Relaxed crystal structures

LaMg4Pd (Pmma), relaxed in r2SCAN:
{"group": "Pmma", "cell": {"a": 8.74, "b": 4.301, "c": 7.554}, "sites": [["La", "2e", 0.25, 0, 0.4029], ["Mg", "2a", 0, 0, 0], ["Mg", "2f", 0.25, 0.5, 0.0415], ["Mg", "4j", 0.0613, 0.5, 0.7035], ["Pd", "2e", 0.25, 0, 0.7969]]}

La4Mg (I4/mmm), relaxed in r2SCAN:
{"group": "I4/mmm", "cell": {"a": 3.856, "c": 24.095}, "sites": [["Mg", "2a", 0, 0, 0], ["La", "4e", 0, 0, 0.412], ["La", "4e", 0, 0, 0.1957]]}

La2MgPd (Fm-3m), relaxed in r2SCAN:
{"group": "Fm-3m", "cell": {"a": 7.622}, "sites": [["Mg", "4a", 0, 0, 0], ["Pd", "4b", 0.5, 0.5, 0.5], ["La", "8c", 0.25, 0.25, 0.25]]}

La2MgPd (P4/mmm), relaxed in r2SCAN:
{"group": "P4/mmm", "cell": {"a": 3.785, "c": 7.85}, "sites": [["Pd", "1a", 0, 0, 0], ["Mg", "1b", 0, 0, 0.5], ["La", "2h", 0.5, 0.5, 0.2158]]}

LaMg (Pm-3m), relaxed in PBEsol:
{"group": "Pm-3m", "cell": {"a": 3.91}, "sites": [["La", "1a", 0, 0, 0], ["Mg", "1b", 0.5, 0.5, 0.5]]}

La3Mg (P63/mmc), relaxed in r2SCAN:
{"group": "P6_3/mmc", "cell": {"a": 7.396, "c": 5.728}, "sites": [["Mg", "2c", "1/3", "2/3", 0.25], ["La", "6h", 0.8232, 0.6464, 0.25]]}

La3Mg (P4/mmm), relaxed in r2SCAN:
{"group": "P4/mmm", "cell": {"a": 3.844, "c": 9.288}, "sites": [["La", "1a", 0, 0, 0], ["La", "2h", 0.5, 0.5, 0.272], ["Mg", "1b", 0, 0, 0.5]]}

La5Mg (P4/mmm), relaxed in PBEsol:
{"group": "P4/mmm", "cell": {"a": 3.664, "c": 14.522}, "sites": [["Mg", "1a", 0, 0, 0], ["La", "2h", 0.5, 0.5, 0.1537], ["La", "2g", 0, 0, 0.3242], ["La", "1d", 0.5, 0.5, 0.5]]}

La8Mg (I4/mmm), relaxed in PBEsol:
{"group": "I4/mmm", "cell": {"a": 10.806, "c": 5.057}, "sites": [["Mg", "2a", 0, 0, 0], ["La", "8h", 0.3317, 0.3317, 0], ["La", "8i", 0.3284, 0, 0]]}

La3Mg (P4/mmm), relaxed in r2SCAN:
{"group": "P4/mmm", "cell": {"a": 3.9, "c": 9.253}, "sites": [["La", "1a", 0, 0, 0], ["La", "2h", 0.5, 0.5, 0.2762], ["Mg", "1b", 0, 0, 0.5]]}

La3Mg2 (I4/mmm), relaxed in r2SCAN:
{"group": "I4/mmm", "cell": {"a": 3.991, "c": 20.756}, "sites": [["La", "2a", 0, 0, 0], ["La", "4e", 0, 0, 0.1893], ["Mg", "4e", 0, 0, 0.405]]}

La4MgPd (F-43m), relaxed in PBEsol:
{"group": "F-43m", "cell": {"a": 14.28}, "sites": [["La", "24g", 0.5637, 0.25, 0.25], ["La", "24f", 0.1925, 0, 0], ["La", "16e", 0.3481, 0.3481, 0.3481], ["Pd", "16e", 0.143, 0.143, 0.143], ["Mg", "16e", 0.5788, 0.5788, 0.5788]]}

LaMg2 (Fd-3m), relaxed in PBEsol:
{"group": "Fd-3m", "origin": 2, "cell": {"a": 8.683}, "sites": [["La", "8a", 0.125, 0.125, 0.125], ["Mg", "16d", 0.5, 0.5, 0.5]]}

La3Mg (I4/mmm), relaxed in r2SCAN:
{"group": "I4/mmm", "cell": {"a": 5.063, "c": 10.429}, "sites": [["Mg", "2a", 0, 0, 0], ["La", "2b", 0, 0, 0.5], ["La", "4d", 0, 0.5, 0.25]]}
